Relaxed point defects in BAs (F-43m)

Each is one defect in a periodic cell, named by the atoms that it adds and removes. Nearby atoms may have rearranged, and its site needn't be the most stable one. Unless it was free, the lattice is the bulk crystal's, which may come from another functional.

One As vacancy (As26B27, charge -2, atomic moments summing to 0.5 μB), loosely relaxed in r2SCAN+rVV10:
53
Lattice="-7.1619 0 7.1619 0 7.1619 7.1619 -7.1619 7.1619 0" pbc="T T T"
B -4.771 2.386 2.388
B -7.162 4.787 2.388
B -9.53 7.166 2.392
B -4.783 7.166 2.416
B -7.126 9.523 2.398
As -8.311 8.38 3.544
As -3.57 3.582 3.573
As -5.964 5.999 3.557
B -7.165 2.392 4.78
B -9.549 4.777 4.781
B -4.793 4.782 4.76
B -11.931 7.156 4.781
B -7.17 7.162 4.777
B -9.537 9.52 4.764
As -5.96 3.569 5.974
As -8.354 5.968 5.976
As -3.582 5.968 5.955
As -10.762 8.362 5.977
As -5.967 8.357 5.962
As -8.353 10.74 5.95
B -4.763 2.401 7.118
B -9.527 2.389 7.17
B -11.937 4.788 7.165
B -7.162 4.757 7.17
B -9.566 7.163 7.167
B -4.773 7.162 7.163
B -7.163 9.551 7.162
B -9.544 11.937 7.163
As -10.776 10.715 8.339
As -8.321 13.165 8.343
As -8.302 3.53 8.39
As -10.777 6.001 8.376
As -5.965 5.959 8.353
As -8.361 8.356 8.352
As -3.568 8.354 8.351
As -5.968 10.749 8.352
B -9.543 4.771 9.513
B -9.562 9.554 9.547
B -7.161 7.161 9.552
B -11.936 11.921 9.555
As -8.357 5.957 10.735
As -10.781 8.353 10.708
As -5.966 8.355 10.745
As -13.154 10.7 10.702
As -8.357 10.745 10.736
As -10.74 13.13 10.733
B -9.566 7.176 11.914
B -11.936 9.558 11.933
B -14.298 11.916 11.917
As -8.344 8.35 13.129
As -10.74 10.74 13.134
As -13.135 13.137 13.125
B -7.18 7.133 14.245

One B vacancy (As27B26, charge -3), loosely relaxed in r2SCAN+rVV10:
53
Lattice="-7.1619 0 7.1619 0 7.1619 7.1619 -7.1619 7.1619 0" pbc="T T T"
As -3.585 3.579 3.569
As -5.979 5.974 3.552
As -8.351 8.347 3.552
B -4.788 4.781 4.769
B -7.165 7.161 4.773
B -9.542 9.54 4.769
As -5.968 3.566 5.962
As -8.36 5.964 5.964
As -3.575 5.963 5.962
As -10.756 8.357 5.962
As -5.969 8.358 5.964
As -8.362 10.755 5.962
B -7.161 4.766 7.164
B -9.556 7.163 7.164
B -4.773 7.158 7.164
B -11.935 9.551 7.198
B -7.168 9.554 7.163
B -9.557 11.932 7.198
As -8.352 3.557 8.346
As -10.764 5.972 8.346
As -13.171 8.31 8.28
As -3.566 8.349 8.346
As -5.978 10.764 8.345
As -8.321 13.174 8.28
As -5.968 5.964 8.357
As -8.36 8.357 8.357
As -10.746 10.741 8.351
B -9.547 4.776 9.534
B -11.946 7.204 9.543
B -14.281 9.536 9.539
B -4.785 9.544 9.533
B -7.211 11.947 9.539
B -9.545 14.279 9.543
B -7.165 7.16 9.559
B -9.555 9.551 9.566
B -11.936 11.931 9.566
As -8.361 5.964 10.75
As -10.739 8.342 10.751
As -5.969 8.357 10.751
As -13.146 10.747 10.751
As -8.345 10.736 10.75
As -10.752 13.141 10.751
B -11.932 9.556 11.94
B -9.559 11.927 11.94
B -9.54 7.191 11.957
B -7.199 9.532 11.957
B -14.294 11.95 11.957
B -11.953 14.291 11.956
As -10.746 10.742 13.147
As -8.265 8.254 13.203
As -13.228 13.229 13.202
B -9.527 9.521 14.279
B -11.966 11.963 14.278

One B vacancy (As27B26, charge -2, atomic moments summing to 0.7 μB), loosely relaxed in r2SCAN+rVV10:
53
Lattice="-7.1619 0 7.1619 0 7.1619 7.1619 -7.1619 7.1619 0" pbc="T T T"
As -3.584 3.579 3.572
As -5.97 5.965 3.576
As -8.359 8.356 3.576
B -4.778 4.773 4.78
B -7.164 7.161 4.777
B -9.551 9.548 4.779
As -5.979 3.567 5.958
As -8.361 5.964 5.965
As -3.572 5.975 5.96
As -10.758 8.346 5.959
As -5.968 8.357 5.965
As -8.351 10.754 5.959
B -4.798 2.366 7.164
B -7.165 4.767 7.164
B -9.558 7.16 7.164
B -4.772 7.161 7.165
B -7.165 9.554 7.164
B -9.531 11.955 7.164
As -8.361 3.562 8.343
As -10.763 5.964 8.343
As -13.178 8.311 8.348
As -3.568 8.357 8.344
As -5.969 10.758 8.344
As -8.314 13.172 8.349
As -5.97 5.966 8.352
As -8.359 8.355 8.352
As -10.745 10.741 8.353
B -9.55 4.776 9.536
B -11.945 7.179 9.549
B -14.307 9.544 9.55
B -4.781 9.545 9.537
B -9.547 14.304 9.55
B -7.165 7.16 9.554
B -9.554 9.549 9.553
B -11.938 11.933 9.553
B -7.185 11.939 9.55
As -8.36 5.965 10.746
As -10.739 8.349 10.747
As -5.97 8.356 10.746
As -13.139 10.747 10.747
As -8.352 10.735 10.748
As -10.752 13.134 10.748
B -9.54 7.19 11.942
B -7.199 9.533 11.943
B -11.933 9.554 11.934
B -14.294 11.948 11.942
B -9.558 11.929 11.935
B -11.953 14.291 11.943
As -10.747 10.742 13.14
As -8.277 8.273 13.193
As -13.217 13.209 13.193
B -9.533 9.528 14.272
B -11.96 11.955 14.272

One interstitial As atom (As28B27, charge +1), loosely relaxed in r2SCAN+rVV10:
55
Lattice="-7.1619 0 7.1619 0 7.1619 7.1619 -7.1619 7.1619 0" pbc="T T T"
As -6.741 7.594 1.555
B -2.388 4.774 2.391
B -0.082 2.46 2.45
B -4.698 7.083 2.451
As -3.585 3.577 3.568
As -5.976 5.917 3.604
As -8.409 8.349 3.607
B -2.394 2.384 4.765
B -4.776 4.771 4.766
B -7.164 7.161 4.778
B -4.775 9.549 4.778
As -5.977 3.602 5.933
As -3.596 5.983 5.928
As -10.721 8.346 5.931
As -8.342 10.727 5.927
As -8.356 5.967 5.96
As -5.969 8.355 5.957
B -4.605 2.552 6.97
B -0.168 6.998 6.971
B -2.386 4.776 7.05
B -4.777 7.163 7.147
B -7.161 9.547 7.147
B -7.156 4.777 7.156
B -9.546 7.168 7.155
B -2.393 9.542 7.155
B -4.782 11.932 7.156
As -8.365 3.587 8.326
As -10.736 5.96 8.326
As -5.967 5.977 8.339
As -8.347 8.357 8.339
As -3.591 8.353 8.339
As -5.971 10.733 8.339
As -10.624 10.862 8.294
As -8.471 13.013 8.294
As -12.353 9.121 8.716
B -4.759 4.806 9.531
B -2.42 7.144 9.532
B -7.161 7.162 9.542
B -4.777 9.547 9.542
B -9.517 9.565 9.533
B -7.178 11.905 9.531
As -8.353 5.971 10.73
As -5.969 8.355 10.729
As -8.349 10.736 10.741
As -10.751 13.136 10.741
As -10.693 8.361 10.767
As -13.125 10.791 10.763
B -7.162 4.775 11.927
B -9.545 7.164 11.927
B -4.786 7.171 11.934
B -7.152 9.539 11.934
B -9.55 11.936 11.931
As -8.38 8.364 13.092
As -10.744 10.742 13.121
As -13.123 13.107 13.094

One interstitial As atom (As28B27, charge -1), loosely relaxed in r2SCAN+rVV10:
55
Lattice="-7.1619 0 7.1619 0 7.1619 7.1619 -7.1619 7.1619 0" pbc="T T T"
B -0.146 2.298 2.247
B -4.738 2.383 2.376
B -7.114 4.776 2.374
As -8.41 8.279 3.535
As -3.555 3.581 3.568
As -5.932 5.975 3.57
As -6.891 10.255 3.939
B -7.114 7.188 4.75
B -7.115 2.376 4.773
B -9.443 4.797 4.784
B -4.74 4.781 4.773
B -9.568 9.526 4.784
B -0.243 4.823 4.853
As -5.901 8.427 5.903
As -5.929 3.579 5.961
As -8.267 5.991 5.961
As -3.56 5.984 5.969
As -10.745 8.334 5.963
As -8.46 10.762 6.063
B -11.879 4.749 7.148
B -14.241 7.128 7.149
B -4.769 7.192 7.15
B -7.129 9.57 7.147
B -9.451 2.371 7.204
B -7.103 4.777 7.167
B -9.507 7.16 7.15
B -11.911 9.546 7.166
B -9.56 11.949 7.202
As -8.33 3.597 8.32
As -10.724 5.974 8.334
As -8.288 8.347 8.331
As -3.544 8.357 8.332
As -10.68 10.723 8.317
As -5.925 10.742 8.34
As -8.308 13.127 8.331
As -5.903 5.959 8.354
As -13.109 8.361 8.354
B -11.702 12.023 9.406
B -9.529 4.783 9.531
B -2.344 7.161 9.493
B -9.483 9.535 9.529
B -7.113 7.143 9.553
B -11.901 7.176 9.554
As -8.359 5.996 10.723
As -10.648 8.318 10.721
As -5.922 8.345 10.732
As -8.297 10.741 10.727
As -10.603 13.205 10.697
As -12.115 11.224 11.098
B -9.505 7.157 11.935
B -11.898 14.297 11.912
B -11.601 9.495 12.012
As -8.292 8.334 13.132
As -13.106 13.054 13.067
As -10.549 10.72 13.223

One interstitial As atom (As28B27, charge -3), loosely relaxed in r2SCAN+rVV10:
55
Lattice="-7.1619 0 7.1619 0 7.1619 7.1619 -7.1619 7.1619 0" pbc="T T T"
B -7.208 7.244 0.157
B -4.677 4.687 0.263
B -0.018 2.303 2.307
B -2.337 0.047 2.38
B -4.73 2.354 2.437
B -7.155 4.751 2.433
As -3.536 3.556 3.577
As -5.946 5.964 3.585
As -8.343 8.365 3.566
B -4.616 0.128 4.59
B -7.129 2.357 4.785
B -9.549 4.801 4.772
B -4.742 4.759 4.777
B -7.149 7.163 4.779
B -9.514 9.551 4.819
As -10.723 8.335 5.946
As -8.285 10.773 5.935
As -5.951 3.564 5.957
As -8.339 5.961 5.959
As -3.548 5.963 5.956
As -5.947 8.351 5.961
As -6.359 12.727 6.822
B -7.141 4.763 7.166
B -9.535 7.144 7.169
B -4.751 7.151 7.163
B -11.914 9.534 7.158
B -7.11 9.561 7.175
B -9.499 11.957 7.161
As -8.364 3.547 8.304
As -5.943 5.967 8.326
As -13.107 8.356 8.341
As -8.329 8.353 8.328
As -3.549 8.368 8.33
As -10.713 10.751 8.314
As -10.686 5.961 8.388
As -8.387 13.171 8.421
As -5.913 10.643 8.469
B -9.547 4.752 9.524
B -7.132 7.16 9.543
B -9.531 9.55 9.544
B -11.911 11.944 9.54
B -11.906 7.161 9.563
As -8.384 5.942 10.629
As -13.148 10.584 10.555
As -10.608 13.19 10.629
As -10.718 8.352 10.747
As -5.923 8.37 10.706
As -8.351 10.729 10.766
B -7.313 4.564 11.565
B -9.504 7.128 11.928
B -11.951 9.551 11.917
As -12.779 12.771 11.972
As -8.318 8.315 13.122
As -10.82 10.817 13.096
B -9.563 9.569 14.267

One interstitial As atom (As28B27, charge -2, atomic moments summing to 0.4 μB), loosely relaxed in r2SCAN+rVV10:
55
Lattice="-7.1619 0 7.1619 0 7.1619 7.1619 -7.1619 7.1619 0" pbc="T T T"
B -7.207 7.242 0.143
B -4.668 4.668 0.287
B -0.012 2.308 2.315
B -2.338 0.045 2.375
B -4.735 2.34 2.442
B -7.157 4.751 2.435
As -3.545 3.558 3.582
As -5.948 5.963 3.583
As -8.34 8.36 3.567
B -4.638 0.128 4.577
B -7.139 2.361 4.781
B -9.545 4.796 4.772
B -4.747 4.762 4.774
B -7.148 7.161 4.776
B -9.517 9.548 4.809
As -10.73 8.337 5.937
As -8.285 10.782 5.929
As -5.953 3.567 5.954
As -8.34 5.961 5.955
As -3.553 5.964 5.952
As -5.95 8.351 5.957
As -6.362 12.704 6.86
B -11.917 9.533 7.146
B -7.147 4.761 7.158
B -9.541 7.144 7.157
B -4.75 7.156 7.156
B -7.117 9.559 7.168
B -9.505 11.954 7.153
As -8.361 3.549 8.311
As -5.944 5.962 8.325
As -13.102 8.358 8.339
As -8.339 8.358 8.316
As -3.554 8.362 8.334
As -10.709 10.741 8.299
As -10.685 5.964 8.395
As -8.392 13.164 8.42
As -5.915 10.63 8.483
B -9.542 4.755 9.529
B -7.144 7.166 9.518
B -9.534 9.549 9.539
B -11.9 11.925 9.509
B -11.91 7.163 9.56
As -8.384 5.962 10.632
As -13.14 10.606 10.571
As -10.614 13.174 10.623
As -10.723 8.358 10.744
As -5.945 8.367 10.707
As -8.356 10.729 10.762
B -7.262 4.65 11.591
B -9.514 7.138 11.921
B -11.95 9.551 11.919
As -12.709 12.757 12.032
As -8.321 8.317 13.121
As -10.805 10.804 13.113
B -9.559 9.558 14.274

One interstitial B atom (As27B28, charge +2, atomic moments summing to 0.6 μB), loosely relaxed in r2SCAN+rVV10:
55
Lattice="-7.1619 0 7.1619 0 7.1619 7.1619 -7.1619 7.1619 0" pbc="T T T"
B -0.03 0.033 0.039
B -2.354 2.356 0.039
B -2.375 0.013 2.382
B -4.753 2.403 2.382
B -0.026 2.362 2.359
B -7.145 4.798 2.381
As -3.572 3.595 3.572
As -5.955 5.978 3.572
As -8.353 8.359 3.578
B -4.73 0.062 4.735
B -9.483 4.824 4.73
B -7.145 2.406 4.763
B -2.374 2.407 4.76
B -4.763 4.786 4.766
B -7.143 7.175 4.76
B -4.823 9.623 4.811
B -7.097 11.897 4.807
B -5.543 11.116 5.663
As -5.956 3.595 5.952
As -8.325 5.994 5.952
As -3.574 5.976 5.955
As -5.983 8.349 5.981
As -10.72 8.388 5.951
As -8.359 10.733 5.977
B -4.764 2.405 7.146
B -7.146 4.786 7.146
B -9.547 7.166 7.137
B -4.819 11.894 7.1
B -2.376 4.794 7.15
B -4.755 7.172 7.152
B -7.181 9.533 7.18
As -8.342 3.602 8.341
As -10.729 5.983 8.331
As -5.962 5.989 8.328
As -13.108 8.371 8.341
As -10.722 10.753 8.326
As -8.372 8.344 8.357
As -3.581 8.356 8.355
As -5.99 10.721 8.371
As -8.356 13.132 8.355
B -9.543 4.773 9.54
B -4.736 4.812 9.501
B -11.939 7.172 9.543
B -7.147 7.17 9.54
B -9.544 9.571 9.541
As -13.118 10.764 10.596
As -8.336 5.982 10.725
As -10.732 8.384 10.728
As -5.962 8.382 10.714
As -8.327 10.752 10.713
As -10.727 13.149 10.724
B -9.544 7.171 11.941
As -8.342 8.368 13.101
As -10.568 10.767 13.107
As -13.116 13.29 13.103

As in place of one B atom (As28B26, charge +2), relaxed in r2SCAN+rVV10:
54
Lattice="-7.1619 0 7.1619 0 7.1619 7.1619 -7.1619 7.1619 0" pbc="T T T"
B -2.417 2.421 0.039
B -4.743 4.743 0.039
B -2.409 0.03 2.417
B -4.77 2.39 2.404
B -0.032 2.413 2.417
B -7.129 4.751 2.417
B -2.391 4.774 2.404
B -4.752 7.134 2.417
As -3.58 3.582 3.586
As -5.967 5.969 3.597
As -8.356 8.357 3.597
B -4.742 0.017 4.747
B -7.142 2.422 4.748
B -0.019 4.742 4.748
B -2.419 7.148 4.747
B -2.393 2.392 4.783
B -9.542 4.784 4.779
B -4.768 4.772 4.783
B -7.161 7.163 4.784
B -4.781 9.542 4.779
As -5.971 3.593 5.972
As -8.353 5.972 5.968
As -3.588 5.973 5.972
As -10.735 8.353 5.972
As -5.97 8.354 5.968
As -8.352 10.733 5.972
B -4.75 2.415 7.152
B -2.41 4.75 7.152
B -7.163 4.782 7.166
B -9.544 7.162 7.166
B -4.778 7.164 7.165
B -7.16 9.544 7.166
As -5.97 5.972 8.35
As -8.353 8.354 8.35
As -8.355 3.599 8.356
As -10.728 5.971 8.355
As -3.594 8.355 8.355
As -10.742 10.744 8.351
As -5.968 10.727 8.356
As -12.999 8.493 8.502
As -8.485 12.995 8.502
B -4.777 4.78 9.542
B -7.161 7.163 9.546
B -9.545 9.546 9.542
As -8.35 5.975 10.732
As -10.748 8.361 10.732
As -5.972 8.351 10.732
As -13.123 10.739 10.732
As -8.361 10.748 10.732
As -10.737 13.127 10.732
As -8.523 8.53 12.973
As -12.961 12.959 12.974
As -10.742 10.744 13.115
As -7.162 7.164 14.282

As in place of one B atom (As28B26, charge +1, atomic moments summing to 0.5 μB), loosely relaxed in r2SCAN+rVV10:
54
Lattice="-7.1619 0 7.1619 0 7.1619 7.1619 -7.1619 7.1619 0" pbc="T T T"
B -2.408 2.411 0.031
B -4.752 4.753 0.031
As -7.161 7.163 0.013
B -2.412 0.014 2.415
B -4.774 2.388 2.394
B -0.014 2.414 2.413
B -7.147 4.751 2.413
B -2.387 4.776 2.394
B -4.749 7.151 2.414
As -3.581 3.582 3.579
As -5.969 5.972 3.574
As -8.353 8.354 3.575
B -4.749 0.014 4.754
B -7.147 2.414 4.755
B -2.386 2.388 4.775
B -9.544 4.781 4.781
B -4.774 4.776 4.775
B -0.014 4.751 4.755
B -7.161 7.163 4.774
B -2.411 7.15 4.754
B -4.779 9.545 4.781
As -5.965 3.588 5.967
As -8.353 5.971 5.966
As -3.585 5.967 5.967
As -10.738 8.359 5.967
As -5.97 8.354 5.966
As -8.358 10.738 5.967
B -4.741 2.423 7.156
B -2.419 4.742 7.157
B -7.159 4.779 7.162
B -9.547 7.165 7.162
B -4.776 7.161 7.162
B -7.163 9.547 7.163
As -5.968 5.97 8.35
As -8.355 8.356 8.35
As -10.742 10.744 8.349
As -8.351 3.589 8.354
As -10.737 5.974 8.355
As -3.586 8.352 8.354
As -5.972 10.738 8.354
As -12.948 8.539 8.502
As -8.536 12.95 8.502
B -4.776 4.778 9.549
B -7.161 7.163 9.546
B -9.546 9.548 9.549
As -8.353 5.972 10.734
As -10.743 8.354 10.74
As -5.97 8.354 10.734
As -13.132 10.743 10.74
As -8.353 10.745 10.74
As -10.741 13.134 10.74
As -8.503 8.505 12.98
As -12.981 12.983 12.98
As -10.742 10.744 13.127
